Hexagonal Cd3AlB8 from first principles

This crystal was derived from Mg3AlB8 (P6/mmm; itself a constructed crystal) by replacing Mg by Cd.

The geometry is from r2SCAN (our DFT code, 500 eV cutoff) under symmetry constraints. Values from the hybrid HSE06 (our DFT code), PBEsol (our DFT code) and LDA (GPAW) follow a separate relaxation.

Computing times, on virtual CPUs of a shared AMD EPYC server
Method | k-points | One run
r2SCAN (our DFT code) | 11×11×2 | 28 s on 1 CPU
PBEsol (our DFT code) | 11×11×2 | 16 s on 1 CPU
LDA (GPAW) | 11×11×2 | not given
MS-B86bl (VASP) | 11×11×2 | not given
r2SCAN+rVV10 (VASP) | 11×11×2 | not given
HSE06 (our DFT code) | 10×10×2 | 26 s on 4 CPUs
One run is the wall time to compute the 12-atom cell from scratch, at fixed geometry with those k-points, plus any analysis of its bands, orbitals and charges, which differs between methods.

A machine-learned potential finds that this structure, once disturbed, distorts and gains at least 26 meV per atom. HSE06 tends to make a metal's bands too wide and its moments too large, so a GGA is often nearer to measurement. The density of states is a broadened average over interpolated bands, and can be 20% or more from the value at the Fermi level itself.

{"space_group": "P6/mmm (No. 191)", "abc_angstrom": [3.089, 3.089, 15.196], "angles": [90, 90, 120], "sites": [["B", "4h", 0.3333, 0.6667, 0.131], ["B", "4h", 0.3333, 0.6667, 0.3991], ["Cd", "1a", 0, 0, 0], ["Cd", "2e", 0, 0, 0.2612], ["Al", "1b", 0, 0, 0.5]]}

At 0 K, PBEsol finds it unstable, with imaginary vibration at the zone centre (down to 70i cm⁻¹). In r2SCAN it is unstable against its elements.

Property | Method and value
Formation energy (eV/atom) | r2SCAN gives 0.337, HSE06 gives 0.359, PBEsol gives 0.342, LDA gives 0.361
Volume per atom (Å³) | r2SCAN gives 10.47, HSE06 gives 10.36, PBEsol gives 10.26, LDA gives 9.92
Density of states within 0.4 eV of E_F (states/eV per atom) | r2SCAN gives 0.19, HSE06 gives 0.15, PBEsol gives 0.20, LDA gives 0.18
Highest phonon at Γ (cm⁻¹) | PBEsol gives 869

It has no band gap in r2SCAN. It has none in HSE06 either. The machine-learned potential MACE-MPA-0 has no result, as it relaxes the crystal to another structure.